Relaxed crystal structures

Li9Al4 (C2/m), relaxed in PBE:
{"group": "C2/m", "cell": {"a": 18.674, "b": 4.462, "c": 5.372, "beta": 105.34}, "sites": [["Li", "2a", 0, 0, 0], ["Li", "4i", 0.085, 0, 0.6387], ["Li", "4i", 0.2326, 0, 0.8419], ["Li", "4i", 0.3078, 0, 0.474], ["Li", "4i", 0.4564, 0, 0.6745], ["Al", "4i", 0.151, 0, 0.2176], ["Al", "4i", 0.3858, 0, 0.0673]]}

Li2Al (Cmcm), relaxed in PBE:
{"group": "Cmcm", "cell": {"a": 4.583, "b": 9.672, "c": 4.449}, "sites": [["Al", "4c", 0, 0.0767, 0.25], ["Li", "4c", 0, 0.4102, 0.25], ["Li", "4c", 0, 0.7581, 0.25]]}

Li7Al (Fm-3m), relaxed in PBE:
{"group": "Fm-3m", "cell": {"a": 8.312}, "sites": [["Al", "4a", 0, 0, 0], ["Li", "4b", 0.5, 0.5, 0.5], ["Li", "24d", 0, 0.25, 0.25]]}

Li7Al (Im-3m), relaxed in PBE:
{"group": "Im-3m", "cell": {"a": 6.598}, "sites": [["Al", "2a", 0, 0, 0], ["Li", "6b", 0, 0.5, 0.5], ["Li", "8c", 0.25, 0.25, 0.25]]}

Li8Al (R-3), relaxed in PBE:
{"group": "R-3", "cell": {"a": 8.097, "c": 8.694}, "sites": [["Al", "3a", 0, 0, 0], ["Li", "6c", 0, 0, 0.3267], ["Li", "18f", 0.3273, 0.0034, 0.1221]]}

Li8Al (I4/mmm), relaxed in PBE:
{"group": "I4/mmm", "cell": {"a": 8.827, "c": 4.286}, "sites": [["Al", "2a", 0, 0, 0], ["Li", "8h", 0.3406, 0.3406, 0], ["Li", "8i", 0.3256, 0, 0]]}

Li7Al (Pm-3), relaxed in PBE:
{"group": "Pm-3", "cell": {"a": 5.273}, "sites": [["Al", "1a", 0, 0, 0], ["Li", "1b", 0.5, 0.5, 0.5], ["Li", "6f", 0.2396, 0, 0.5]]}

Li9Al (R-3m), relaxed in PBE:
{"group": "R-3m", "cell": {"a": 4.698, "c": 29.114}, "sites": [["Al", "3a", 0, 0, 0], ["Li", "6c", 0, 0, 0.096], ["Li", "6c", 0, 0, 0.1993], ["Li", "6c", 0, 0, 0.3013], ["Li", "6c", 0, 0, 0.3921], ["Li", "3b", 0, 0, 0.5]]}

Li8Al (P-3m1), relaxed in PBE:
{"group": "P-3m1", "cell": {"a": 4.695, "c": 8.679}, "sites": [["Al", "1a", 0, 0, 0], ["Li", "2d", "1/3", "2/3", 0.1075], ["Li", "2d", "1/3", "2/3", 0.8068], ["Li", "2c", 0, 0, 0.3217], ["Li", "2d", "1/3", "2/3", 0.4508]]}

Li9Al (P4/mmm), relaxed in PBE:
{"group": "P4/mmm", "cell": {"a": 3.072, "c": 20.053}, "sites": [["Al", "1a", 0, 0, 0], ["Li", "2h", 0.5, 0.5, 0.0841], ["Li", "2g", 0, 0, 0.1815], ["Li", "2h", 0.5, 0.5, 0.2866], ["Li", "2g", 0, 0, 0.3937], ["Li", "1d", 0.5, 0.5, 0.5]]}

Li9Al (C2/m), relaxed in PBE:
{"group": "C2/m", "cell": {"a": 8.496, "b": 8.444, "c": 10.487, "beta": 101.33}, "sites": [["Al", "4i", 0.2941, 0, 0.1886], ["Li", "2a", 0, 0, 0], ["Li", "2b", 0, 0.5, 0], ["Li", "4e", 0.25, 0.25, 0], ["Li", "4i", 0.8024, 0, 0.1997], ["Li", "8j", 0.0495, 0.2481, 0.1993], ["Li", "4i", 0.1089, 0, 0.4059], ["Li", "4i", 0.5874, 0, 0.3884], ["Li", "8j", 0.3463, 0.2378, 0.3919]]}

Li6Al (R-3m), relaxed in PBE:
{"group": "R-3m", "cell": {"a": 4.646, "c": 20.3}, "sites": [["Al", "3a", 0, 0, 0], ["Li", "6c", 0, 0, 0.1373], ["Li", "6c", 0, 0, 0.2875], ["Li", "6c", 0, 0, 0.4182]]}
